Relaxed structures from a DFT study of H at the Σ9 (221)[1-10] symmetric tilt grain boundary in fcc Rh

They can include metastable forms and reference structures, such as a clean host or a free molecule. Learned potentials proposed many of the starting structures, and made any amorphous part.

A periodic cell (HRh151), relaxed in r2SCAN with the first 24 atoms held:
152
Lattice="5.3749 8.0623 0 -5.3749 8.0623 0 0 0 24.6096" pbc="T T T"
Rh 0.672 2.05 0.546
Rh -2.016 10.112 0.546
Rh 0.672 10.112 0.546
Rh 3.359 10.112 0.546
Rh -0.672 4.211 1.101
Rh 2.016 4.21 1.101
Rh -0.672 12.273 1.101
Rh 2.016 12.273 1.101
Rh -2.016 6.545 1.684
Rh 0.672 6.545 1.684
Rh 3.359 6.545 1.684
Rh 0.672 14.607 1.684
Rh -0.672 2.514 22.925
Rh -3.359 10.576 22.925
Rh -0.672 10.576 22.925
Rh 2.016 10.576 22.925
Rh -4.703 8.241 23.508
Rh -2.016 8.241 23.508
Rh 0.672 8.241 23.508
Rh 3.359 8.241 23.508
Rh -3.359 6.081 24.064
Rh -0.672 6.081 24.064
Rh 2.016 6.081 24.064
Rh -0.672 14.143 24.064
Rh -3.359 8.737 2.381
Rh -0.674 8.737 2.381
Rh 2.014 8.735 2.372
Rh 4.702 8.735 2.372
Rh 0.672 2.928 3.02
Rh -2.016 10.992 3.021
Rh 0.671 10.991 3.02
Rh 3.358 10.991 3.02
Rh -3.359 5.179 3.624
Rh -0.673 5.179 3.624
Rh 2.016 5.175 3.619
Rh -0.674 13.238 3.619
Rh -4.706 7.401 4.259
Rh -2.017 7.408 4.282
Rh 0.671 7.401 4.26
Rh 3.357 7.403 4.253
Rh -0.672 1.584 4.915
Rh -3.359 9.649 4.922
Rh -0.674 9.649 4.921
Rh 2.013 9.646 4.915
Rh -2.015 3.841 5.536
Rh 0.673 3.842 5.535
Rh -2.015 11.903 5.543
Rh 0.67 11.904 5.536
Rh -3.364 6.063 6.178
Rh -0.669 6.063 6.177
Rh 2.015 6.066 6.165
Rh -0.673 14.129 6.165
Rh -4.701 8.294 6.806
Rh -2.017 8.299 6.825
Rh 0.666 8.294 6.805
Rh 3.357 8.291 6.795
Rh -0.668 2.484 7.424
Rh 2.012 10.547 7.424
Rh -3.356 10.556 7.443
Rh -0.676 10.556 7.444
Rh -2.015 4.736 8.075
Rh 0.676 4.727 8.084
Rh -2.016 12.791 8.082
Rh 0.668 12.79 8.084
Rh -3.354 6.968 8.735
Rh -0.678 6.968 8.734
Rh 2.011 6.961 8.704
Rh -0.668 15.023 8.704
Rh 0.688 1.14 9.33
Rh 0.654 9.202 9.33
Rh 3.359 9.195 9.311
Rh -2.017 9.205 9.364
Rh -0.672 3.402 9.95
Rh 2.021 3.387 10.045
Rh -0.678 11.452 10.043
Rh 2.015 11.464 9.951
Rh -2.017 5.602 10.624
Rh 0.661 5.613 10.618
Rh 3.357 5.612 10.609
Rh 0.679 13.676 10.619
Rh 2.015 7.907 11.238
Rh 4.702 7.906 11.238
Rh -3.332 8.001 11.312
Rh -0.701 8.001 11.311
H -2.018 11.129 11.312
Rh 0.642 2.009 11.764
Rh 0.696 10.072 11.763
Rh 3.357 10.075 11.76
Rh -3.365 5.999 12.838
Rh -0.673 5.998 12.838
Rh 2.028 5.979 12.841
Rh -0.692 14.042 12.842
Rh -2.015 11.732 12.978
Rh -2.018 3.849 13.416
Rh 0.671 3.842 13.416
Rh 0.668 11.905 13.415
Rh -3.33 9.528 13.864
Rh -0.712 9.523 13.858
Rh -0.677 1.486 13.981
Rh 2.012 9.548 13.981
Rh -4.713 7.37 14.649
Rh -2.018 7.38 14.644
Rh 0.678 7.371 14.648
Rh 3.356 7.365 14.662
Rh -3.363 5.129 15.306
Rh -0.671 5.129 15.306
Rh 2.031 5.111 15.286
Rh -0.688 13.175 15.289
Rh -2.017 10.93 15.784
Rh 0.68 2.87 15.888
Rh 0.659 10.932 15.887
Rh 3.358 10.939 15.906
Rh -3.361 8.723 16.512
Rh -0.672 8.723 16.512
Rh 2.012 8.719 16.537
Rh 4.704 8.719 16.538
Rh -2.017 6.487 17.188
Rh 0.676 6.475 17.187
Rh 3.358 6.473 17.193
Rh 0.666 14.538 17.188
Rh -0.67 4.219 17.805
Rh 2.02 4.212 17.79
Rh -0.682 12.274 17.79
Rh 2.008 12.281 17.804
Rh 0.675 2.003 18.44
Rh -2.018 10.067 18.421
Rh 0.665 10.066 18.439
Rh 3.357 10.065 18.448
Rh -3.364 7.846 19.062
Rh -0.669 7.846 19.062
Rh 2.016 7.848 19.083
Rh 4.701 7.848 19.083
Rh -2.018 5.585 19.684
Rh 0.674 5.585 19.689
Rh 3.357 5.584 19.689
Rh 0.665 13.648 19.69
Rh -0.673 3.349 20.355
Rh 2.014 3.349 20.351
Rh -0.676 11.411 20.351
Rh 2.011 11.412 20.355
Rh 0.672 1.127 20.99
Rh -2.017 9.19 20.975
Rh 0.669 9.189 20.99
Rh 3.358 9.19 20.992
Rh -3.361 6.944 21.581
Rh -0.674 6.944 21.581
Rh 2.014 6.943 21.59
Rh -0.673 15.005 21.591
Rh -2.017 4.697 22.234
Rh 0.671 4.696 22.237
Rh -2.017 12.757 22.237
Rh 0.67 12.758 22.237

A slab (HRh152, net moment 5.8 μB), relaxed in r2SCAN with the first 24 atoms held:
153
Lattice="5.3749 8.0623 0 -5.3749 8.0623 0 0 0 36.47" pbc="T T F"
Rh -0.674 2.498 16.539
Rh -3.361 10.56 16.539
Rh -0.673 10.56 16.539
Rh 2.014 10.56 16.539
Rh -4.705 8.234 17.149
Rh -2.017 8.234 17.149
Rh 0.67 8.234 17.149
Rh 3.358 8.234 17.149
Rh -3.361 6.07 17.683
Rh -0.674 6.07 17.683
Rh 2.014 6.069 17.683
Rh -0.673 14.132 17.683
Rh 0.67 2.067 18.78
Rh -2.017 10.13 18.78
Rh 0.67 10.13 18.78
Rh 3.358 10.13 18.78
Rh -0.674 4.225 19.342
Rh 2.014 4.225 19.342
Rh -0.673 12.287 19.342
Rh 2.014 12.287 19.342
Rh -2.017 6.571 19.915
Rh 0.67 6.571 19.915
Rh 3.358 6.571 19.915
Rh 0.67 14.633 19.915
Rh -3.365 5.971 6.5
Rh -0.677 5.971 6.5
Rh 2.01 5.971 6.5
Rh -0.677 14.034 6.5
Rh -2.021 3.79 7.075
Rh 0.667 3.79 7.075
Rh -2.021 11.853 7.075
Rh 0.666 11.852 7.075
Rh -0.677 1.584 7.681
Rh -3.364 9.647 7.682
Rh -0.677 9.647 7.682
Rh 2.011 9.647 7.682
Rh -4.706 7.412 8.236
Rh -2.019 7.412 8.236
Rh 0.669 7.412 8.236
Rh 3.356 7.412 8.236
Rh -3.36 5.15 8.933
Rh -0.673 5.15 8.933
Rh 2.014 5.15 8.933
Rh -0.673 13.212 8.933
Rh 0.672 2.882 9.568
Rh -2.016 10.944 9.568
Rh 0.671 10.944 9.568
Rh 3.359 10.944 9.568
Rh -3.36 8.699 10.165
Rh -0.673 8.699 10.165
Rh 2.015 8.699 10.165
Rh 4.702 8.7 10.165
Rh -2.017 6.474 10.822
Rh 0.67 6.474 10.822
Rh 3.358 6.474 10.822
Rh 0.67 14.536 10.822
Rh -0.675 4.231 11.431
Rh 2.013 4.231 11.431
Rh -0.675 12.294 11.431
Rh 2.013 12.294 11.431
Rh 0.669 2.007 12.081
Rh -2.018 10.069 12.081
Rh 0.669 10.069 12.081
Rh 3.357 10.069 12.081
Rh -3.361 7.854 12.703
Rh -0.673 7.854 12.703
Rh 2.014 7.854 12.703
Rh 4.701 7.854 12.703
Rh -2.018 5.595 13.33
Rh 0.67 5.595 13.33
Rh 3.357 5.595 13.33
Rh 0.67 13.658 13.33
Rh -0.675 3.348 13.989
Rh 2.012 3.348 13.989
Rh -0.675 11.41 13.989
Rh 2.012 11.41 13.989
Rh 0.669 1.122 14.62
Rh -2.018 9.184 14.62
Rh 0.669 9.184 14.62
Rh 3.357 9.184 14.62
Rh -3.362 6.948 15.224
Rh -0.675 6.948 15.224
Rh 2.013 6.948 15.224
Rh -0.675 15.01 15.224
Rh -2.019 4.691 15.861
Rh 0.669 4.691 15.861
Rh -2.019 12.753 15.861
Rh 0.669 12.753 15.861
Rh -3.362 8.754 20.607
Rh -0.675 8.754 20.61
Rh 2.013 8.754 20.607
Rh 4.7 8.753 20.607
Rh 0.669 2.943 21.251
Rh -2.019 11.005 21.252
Rh 0.669 11.006 21.252
Rh 3.356 11.005 21.251
Rh -3.362 5.187 21.848
Rh -0.675 5.188 21.846
Rh 2.013 5.187 21.848
Rh -0.675 13.25 21.848
Rh -4.706 7.41 22.479
Rh -2.019 7.411 22.481
Rh 0.668 7.411 22.482
Rh 3.356 7.41 22.479
Rh -0.674 1.592 23.141
Rh -3.361 9.654 23.143
Rh -0.674 9.654 23.144
Rh 2.013 9.654 23.143
Rh -2.018 3.852 23.765
Rh 0.671 3.853 23.765
Rh -2.017 11.916 23.766
Rh 0.67 11.916 23.766
Rh -3.363 6.07 24.386
Rh -0.675 6.069 24.381
Rh 2.014 6.07 24.386
Rh -0.675 14.13 24.387
Rh -4.706 8.292 25.039
Rh -2.019 8.291 25.043
Rh 0.669 8.292 25.044
Rh 3.356 8.292 25.039
Rh -0.674 2.475 25.646
Rh -3.361 10.536 25.65
Rh -0.674 10.534 25.65
Rh 2.013 10.536 25.65
Rh -2.013 4.707 26.296
Rh 0.666 4.707 26.296
Rh -2.017 12.761 26.303
Rh 0.671 12.76 26.303
Rh -3.361 6.942 26.902
Rh -0.672 6.949 26.912
Rh 2.016 6.942 26.902
Rh -0.673 15.004 26.899
Rh 0.671 1.148 27.533
Rh -2.016 9.209 27.546
Rh 0.669 9.208 27.546
Rh 3.358 9.21 27.533
Rh -0.675 3.41 28.226
Rh 2.013 3.415 28.228
Rh -0.677 11.467 28.236
Rh 2.011 11.476 28.229
Rh -2.027 5.641 28.786
Rh 0.671 5.641 28.786
Rh 3.356 5.642 28.788
Rh 0.664 13.704 28.787
Rh -3.378 7.841 29.393
Rh -0.679 7.819 29.418
Rh 2.022 7.842 29.394
Rh 4.697 7.847 29.391
Rh 0.66 1.97 29.961
Rh -2.063 10.045 29.983
Rh 0.706 10.045 29.983
Rh 3.359 10.033 29.961
H -0.676 9.136 30.771

A slab (HRh152, net moment 7.3 μB), relaxed in r2SCAN with the first 24 atoms held:
153
Lattice="5.3749 8.0623 0 -5.3749 8.0623 0 0 0 36.47" pbc="T T F"
Rh -0.674 2.498 16.539
Rh -3.361 10.56 16.539
Rh -0.673 10.56 16.539
Rh 2.014 10.56 16.539
Rh -4.705 8.234 17.149
Rh -2.017 8.234 17.149
Rh 0.67 8.234 17.149
Rh 3.358 8.234 17.149
Rh -3.361 6.07 17.683
Rh -0.674 6.07 17.683
Rh 2.014 6.069 17.683
Rh -0.673 14.132 17.683
Rh 0.67 2.067 18.78
Rh -2.017 10.13 18.78
Rh 0.67 10.13 18.78
Rh 3.358 10.13 18.78
Rh -0.674 4.225 19.342
Rh 2.014 4.225 19.342
Rh -0.673 12.287 19.342
Rh 2.014 12.287 19.342
Rh -2.017 6.571 19.915
Rh 0.67 6.571 19.915
Rh 3.358 6.571 19.915
Rh 0.67 14.633 19.915
H -3.364 10.863 6.325
Rh -3.365 5.976 6.504
Rh -0.682 5.982 6.5
Rh 2.01 5.995 6.496
Rh -0.672 14.044 6.501
Rh 0.64 3.803 7.04
Rh -1.995 11.865 7.039
Rh -2.024 3.791 7.076
Rh 0.669 11.854 7.076
Rh -0.691 1.577 7.682
Rh -3.365 9.608 7.661
Rh -0.664 9.64 7.682
Rh 2.01 9.646 7.683
Rh -4.71 7.407 8.246
Rh -2.015 7.407 8.246
Rh 0.67 7.411 8.24
Rh 3.354 7.411 8.24
Rh -3.36 5.149 8.937
Rh -0.672 5.148 8.936
Rh 2.014 5.145 8.924
Rh -0.674 13.21 8.936
Rh 0.673 2.881 9.559
Rh -2.018 10.943 9.559
Rh 0.67 10.945 9.569
Rh 3.36 10.944 9.569
Rh -3.36 8.703 10.167
Rh -0.674 8.701 10.167
Rh 2.015 8.701 10.169
Rh 4.703 8.702 10.167
Rh -2.019 6.477 10.829
Rh 0.67 6.473 10.821
Rh 3.357 6.473 10.821
Rh 0.672 14.539 10.829
Rh -0.674 4.231 11.429
Rh 2.013 4.231 11.427
Rh -0.676 12.293 11.429
Rh 2.013 12.294 11.432
Rh 0.67 2.007 12.079
Rh -2.019 10.069 12.08
Rh 0.669 10.07 12.082
Rh 3.357 10.07 12.082
Rh -3.361 7.85 12.709
Rh -0.672 7.854 12.704
Rh 2.014 7.853 12.703
Rh 4.7 7.854 12.704
Rh -2.016 5.593 13.332
Rh 0.67 5.595 13.33
Rh 3.357 5.595 13.33
Rh 0.669 13.656 13.332
Rh -0.674 3.347 13.988
Rh 2.012 3.347 13.987
Rh -0.676 11.41 13.988
Rh 2.012 11.41 13.99
Rh 0.669 1.123 14.618
Rh -2.018 9.185 14.618
Rh 0.669 9.185 14.62
Rh 3.357 9.185 14.62
Rh -3.362 6.948 15.224
Rh -0.675 6.948 15.224
Rh 2.013 6.948 15.224
Rh -0.675 15.01 15.224
Rh -2.018 4.69 15.862
Rh 0.669 4.691 15.861
Rh -2.019 12.753 15.861
Rh 0.669 12.753 15.862
Rh -3.362 8.754 20.608
Rh -0.675 8.754 20.608
Rh 2.012 8.754 20.608
Rh 4.7 8.754 20.608
Rh 0.669 2.944 21.251
Rh -2.019 11.006 21.251
Rh 0.669 11.006 21.251
Rh 3.356 11.006 21.251
Rh -3.362 5.188 21.848
Rh -0.675 5.188 21.848
Rh 2.013 5.188 21.848
Rh -0.674 13.25 21.848
Rh -4.706 7.41 22.48
Rh -2.019 7.41 22.479
Rh 0.669 7.41 22.479
Rh 3.356 7.41 22.48
Rh -0.674 1.592 23.141
Rh -3.361 9.655 23.141
Rh -0.674 9.655 23.142
Rh 2.014 9.655 23.142
Rh -2.017 3.854 23.765
Rh 0.67 3.854 23.765
Rh -2.017 11.917 23.765
Rh 0.67 11.917 23.765
Rh -3.362 6.069 24.387
Rh -0.674 6.069 24.387
Rh 2.013 6.069 24.387
Rh -0.675 14.132 24.387
Rh -4.706 8.292 25.04
Rh -2.019 8.292 25.04
Rh 0.669 8.292 25.04
Rh 3.356 8.292 25.04
Rh -0.673 2.474 25.647
Rh -3.361 10.536 25.647
Rh -0.673 10.536 25.647
Rh 2.014 10.536 25.647
Rh -2.016 4.7 26.303
Rh 0.671 4.699 26.303
Rh -2.016 12.762 26.303
Rh 0.671 12.762 26.303
Rh -3.36 6.943 26.902
Rh -0.672 6.943 26.902
Rh 2.015 6.943 26.902
Rh -0.672 15.005 26.902
Rh 0.671 1.15 27.536
Rh -2.017 9.212 27.536
Rh 0.671 9.212 27.536
Rh 3.358 9.212 27.536
Rh -0.675 3.411 28.233
Rh 2.013 3.412 28.233
Rh -0.675 11.474 28.233
Rh 2.013 11.474 28.233
Rh -2.021 5.646 28.789
Rh 0.667 5.646 28.789
Rh 3.354 5.646 28.789
Rh 0.667 13.708 28.789
Rh -3.364 7.852 29.395
Rh -0.677 7.852 29.395
Rh 2.01 7.852 29.395
Rh 4.698 7.852 29.395
Rh 0.667 1.972 29.969
Rh -2.021 10.034 29.969
Rh 0.667 10.034 29.969
Rh 3.354 10.034 29.969

A slab (HRh152, net moment 7.3 μB), relaxed in r2SCAN with the first 24 atoms held:
153
Lattice="5.3749 8.0623 0 -5.3749 8.0623 0 0 0 36.47" pbc="T T F"
Rh -0.674 2.498 16.539
Rh -3.361 10.56 16.539
Rh -0.673 10.56 16.539
Rh 2.014 10.56 16.539
Rh -4.705 8.234 17.149
Rh -2.017 8.234 17.149
Rh 0.67 8.234 17.149
Rh 3.358 8.234 17.149
Rh -3.361 6.07 17.683
Rh -0.674 6.07 17.683
Rh 2.014 6.069 17.683
Rh -0.673 14.132 17.683
Rh 0.67 2.067 18.78
Rh -2.017 10.13 18.78
Rh 0.67 10.13 18.78
Rh 3.358 10.13 18.78
Rh -0.674 4.225 19.342
Rh 2.014 4.225 19.342
Rh -0.673 12.287 19.342
Rh 2.014 12.287 19.342
Rh -2.017 6.571 19.915
Rh 0.67 6.571 19.915
Rh 3.358 6.571 19.915
Rh 0.67 14.633 19.915
H 0.667 2.075 6.53
Rh -3.368 5.979 6.503
Rh -0.68 5.981 6.502
Rh 2.013 5.981 6.501
Rh -0.673 14.041 6.503
Rh 0.666 3.814 7.026
Rh -2.033 3.801 7.076
Rh -2.009 11.864 7.076
Rh 0.666 11.854 7.075
Rh -0.704 1.558 7.648
Rh -3.338 9.621 7.647
Rh -0.675 9.647 7.684
Rh 2.008 9.647 7.684
Rh -2.016 7.41 8.244
Rh 0.668 7.412 8.242
Rh 3.354 7.41 8.244
Rh -4.706 7.398 8.253
Rh -3.356 5.146 8.936
Rh -0.671 5.149 8.935
Rh 2.013 5.149 8.934
Rh -0.677 13.208 8.936
Rh 0.671 2.88 9.556
Rh -2.018 10.944 9.569
Rh 0.671 10.944 9.57
Rh 3.361 10.944 9.569
Rh -3.362 8.702 10.165
Rh -0.674 8.701 10.169
Rh 2.015 8.702 10.169
Rh 4.704 8.702 10.165
Rh -2.018 6.476 10.826
Rh 0.67 6.475 10.824
Rh 3.358 6.476 10.826
Rh 0.67 14.537 10.822
Rh -0.675 4.23 11.427
Rh 2.012 4.23 11.427
Rh -0.675 12.294 11.434
Rh 2.012 12.294 11.434
Rh 0.669 2.004 12.075
Rh -2.018 10.07 12.082
Rh 0.669 10.07 12.083
Rh 3.356 10.07 12.082
Rh -3.359 7.853 12.705
Rh -0.673 7.855 12.705
Rh 2.013 7.855 12.705
Rh 4.7 7.853 12.705
Rh -2.016 5.594 13.332
Rh 0.67 5.594 13.33
Rh 3.356 5.594 13.331
Rh 0.67 13.655 13.327
Rh -0.674 3.347 13.987
Rh 2.011 3.347 13.987
Rh -0.676 11.41 13.991
Rh 2.013 11.41 13.99
Rh 0.669 1.123 14.619
Rh -2.019 9.185 14.621
Rh 0.669 9.185 14.621
Rh 3.357 9.184 14.62
Rh -3.363 6.948 15.222
Rh -0.675 6.948 15.224
Rh 2.013 6.948 15.224
Rh -0.674 15.01 15.222
Rh -2.018 4.691 15.862
Rh 0.669 4.691 15.86
Rh -2.019 12.753 15.862
Rh 0.669 12.753 15.861
Rh -3.362 8.754 20.608
Rh -0.675 8.754 20.608
Rh 2.012 8.754 20.608
Rh 4.7 8.754 20.608
Rh 0.669 2.944 21.251
Rh -2.019 11.006 21.251
Rh 0.669 11.006 21.251
Rh 3.356 11.006 21.251
Rh -3.362 5.188 21.848
Rh -0.675 5.188 21.848
Rh 2.013 5.188 21.848
Rh -0.674 13.25 21.848
Rh -4.706 7.41 22.48
Rh -2.019 7.41 22.479
Rh 0.669 7.41 22.48
Rh 3.356 7.41 22.479
Rh -0.674 1.592 23.141
Rh -3.361 9.655 23.141
Rh -0.674 9.655 23.141
Rh 2.013 9.655 23.141
Rh -2.017 3.854 23.765
Rh 0.67 3.854 23.765
Rh -2.017 11.916 23.765
Rh 0.67 11.916 23.765
Rh -3.362 6.069 24.387
Rh -0.675 6.069 24.387
Rh 2.013 6.069 24.387
Rh -0.675 14.132 24.387
Rh -4.706 8.292 25.04
Rh -2.019 8.292 25.04
Rh 0.669 8.292 25.04
Rh 3.356 8.292 25.04
Rh -0.674 2.474 25.647
Rh -3.361 10.536 25.647
Rh -0.674 10.536 25.647
Rh 2.014 10.536 25.647
Rh -2.016 4.699 26.303
Rh 0.671 4.699 26.303
Rh -2.017 12.762 26.303
Rh 0.671 12.762 26.303
Rh -3.36 6.943 26.902
Rh -0.672 6.943 26.902
Rh 2.015 6.943 26.902
Rh -0.673 15.005 26.902
Rh 0.671 1.149 27.536
Rh -2.017 9.212 27.536
Rh 0.671 9.212 27.536
Rh 3.358 9.212 27.536
Rh -0.675 3.411 28.233
Rh 2.012 3.411 28.233
Rh -0.675 11.473 28.233
Rh 2.012 11.473 28.233
Rh -2.021 5.646 28.789
Rh 0.667 5.646 28.789
Rh 3.354 5.646 28.789
Rh 0.667 13.708 28.789
Rh -3.365 7.852 29.395
Rh -0.677 7.852 29.395
Rh 2.01 7.852 29.395
Rh 4.698 7.852 29.395
Rh 0.667 1.971 29.969
Rh -2.021 10.034 29.969
Rh 0.666 10.034 29.969
Rh 3.354 10.034 29.969

A slab (HRh152, net moment 5.7 μB), relaxed in r2SCAN with the first 24 atoms held:
153
Lattice="5.3749 8.0623 0 -5.3749 8.0623 0 0 0 36.47" pbc="T T F"
Rh -0.674 2.498 16.539
Rh -3.361 10.56 16.539
Rh -0.673 10.56 16.539
Rh 2.014 10.56 16.539
Rh -4.705 8.234 17.149
Rh -2.017 8.234 17.149
Rh 0.67 8.234 17.149
Rh 3.358 8.234 17.149
Rh -3.361 6.07 17.683
Rh -0.674 6.07 17.683
Rh 2.014 6.069 17.683
Rh -0.673 14.132 17.683
Rh 0.67 2.067 18.78
Rh -2.017 10.13 18.78
Rh 0.67 10.13 18.78
Rh 3.358 10.13 18.78
Rh -0.674 4.225 19.342
Rh 2.014 4.225 19.342
Rh -0.673 12.287 19.342
Rh 2.014 12.287 19.342
Rh -2.017 6.571 19.915
Rh 0.67 6.571 19.915
Rh 3.358 6.571 19.915
Rh 0.67 14.633 19.915
Rh -3.365 5.971 6.5
Rh -0.677 5.971 6.5
Rh 2.01 5.971 6.5
Rh -0.677 14.033 6.5
Rh -2.021 3.79 7.075
Rh 0.666 3.79 7.075
Rh -2.021 11.852 7.075
Rh 0.666 11.852 7.075
Rh -0.677 1.584 7.682
Rh -3.365 9.647 7.682
Rh -0.677 9.646 7.682
Rh 2.01 9.646 7.682
Rh -4.706 7.411 8.236
Rh -2.019 7.411 8.236
Rh 0.669 7.411 8.236
Rh 3.356 7.411 8.236
Rh -3.36 5.15 8.933
Rh -0.673 5.15 8.933
Rh 2.014 5.15 8.933
Rh -0.673 13.212 8.933
Rh 0.671 2.882 9.568
Rh -2.016 10.944 9.568
Rh 0.671 10.944 9.568
Rh 3.359 10.944 9.568
Rh -3.36 8.699 10.165
Rh -0.673 8.699 10.166
Rh 2.015 8.699 10.166
Rh 4.702 8.699 10.166
Rh -2.017 6.474 10.822
Rh 0.67 6.474 10.822
Rh 3.357 6.474 10.822
Rh 0.67 14.536 10.822
Rh -0.675 4.231 11.431
Rh 2.013 4.231 11.431
Rh -0.675 12.294 11.431
Rh 2.013 12.294 11.431
Rh 0.669 2.007 12.081
Rh -2.018 10.069 12.081
Rh 0.669 10.069 12.081
Rh 3.357 10.069 12.081
Rh -3.361 7.854 12.703
Rh -0.673 7.854 12.703
Rh 2.014 7.854 12.703
Rh 4.701 7.854 12.703
Rh -2.018 5.595 13.331
Rh 0.67 5.595 13.331
Rh 3.357 5.595 13.331
Rh 0.67 13.658 13.331
Rh -0.675 3.347 13.989
Rh 2.012 3.347 13.989
Rh -0.675 11.41 13.989
Rh 2.012 11.41 13.989
Rh 0.669 1.122 14.62
Rh -2.018 9.184 14.62
Rh 0.669 9.184 14.62
Rh 3.356 9.184 14.62
Rh -3.362 6.948 15.224
Rh -0.675 6.948 15.224
Rh 2.013 6.948 15.224
Rh -0.675 15.01 15.224
Rh -2.019 4.691 15.861
Rh 0.669 4.691 15.861
Rh -2.019 12.753 15.861
Rh 0.669 12.753 15.861
Rh -3.362 8.754 20.61
Rh -0.675 8.754 20.607
Rh 2.013 8.753 20.607
Rh 4.7 8.754 20.607
Rh 0.669 2.943 21.251
Rh -2.019 11.006 21.251
Rh 0.668 11.005 21.251
Rh 3.356 11.005 21.251
Rh -3.362 5.188 21.846
Rh -0.674 5.188 21.848
Rh 2.013 5.188 21.847
Rh -0.675 13.25 21.848
Rh -4.706 7.411 22.481
Rh -2.019 7.411 22.482
Rh 0.669 7.41 22.479
Rh 3.357 7.41 22.479
Rh -0.673 1.592 23.143
Rh -3.361 9.655 23.144
Rh -0.675 9.654 23.143
Rh 2.014 9.654 23.141
Rh -2.016 3.853 23.765
Rh 0.671 3.854 23.766
Rh -2.017 11.916 23.766
Rh 0.67 11.915 23.765
Rh -3.362 6.069 24.381
Rh -0.673 6.071 24.386
Rh 2.013 6.069 24.387
Rh -0.676 14.133 24.386
Rh -4.706 8.292 25.043
Rh -2.018 8.292 25.044
Rh 0.669 8.293 25.039
Rh 3.356 8.293 25.039
Rh -0.673 2.474 25.65
Rh -3.361 10.534 25.65
Rh 2.014 10.538 25.646
Rh -0.674 10.537 25.65
Rh -2.021 4.707 26.296
Rh 0.671 4.699 26.303
Rh -2.016 12.761 26.303
Rh 0.675 12.77 26.296
Rh -3.36 6.95 26.911
Rh -0.671 6.943 26.902
Rh 2.015 6.942 26.899
Rh -0.673 15.005 26.902
Rh 0.671 1.147 27.546
Rh -2.018 9.209 27.546
Rh 0.67 9.211 27.533
Rh 3.358 9.211 27.533
Rh -0.675 3.416 28.228
Rh 2.011 3.406 28.235
Rh -0.676 11.477 28.229
Rh 2.012 11.474 28.226
Rh -2.016 5.643 28.786
Rh 0.669 5.643 28.787
Rh 3.352 5.642 28.787
Rh 0.661 13.705 28.785
Rh -3.366 7.82 29.418
Rh -0.665 7.843 29.393
Rh 2.01 7.848 29.391
Rh 4.684 7.842 29.393
Rh 0.625 1.984 29.983
Rh -1.981 10.047 29.983
Rh 0.672 10.034 29.96
Rh 3.347 10.033 29.96
H -3.363 9.136 30.77
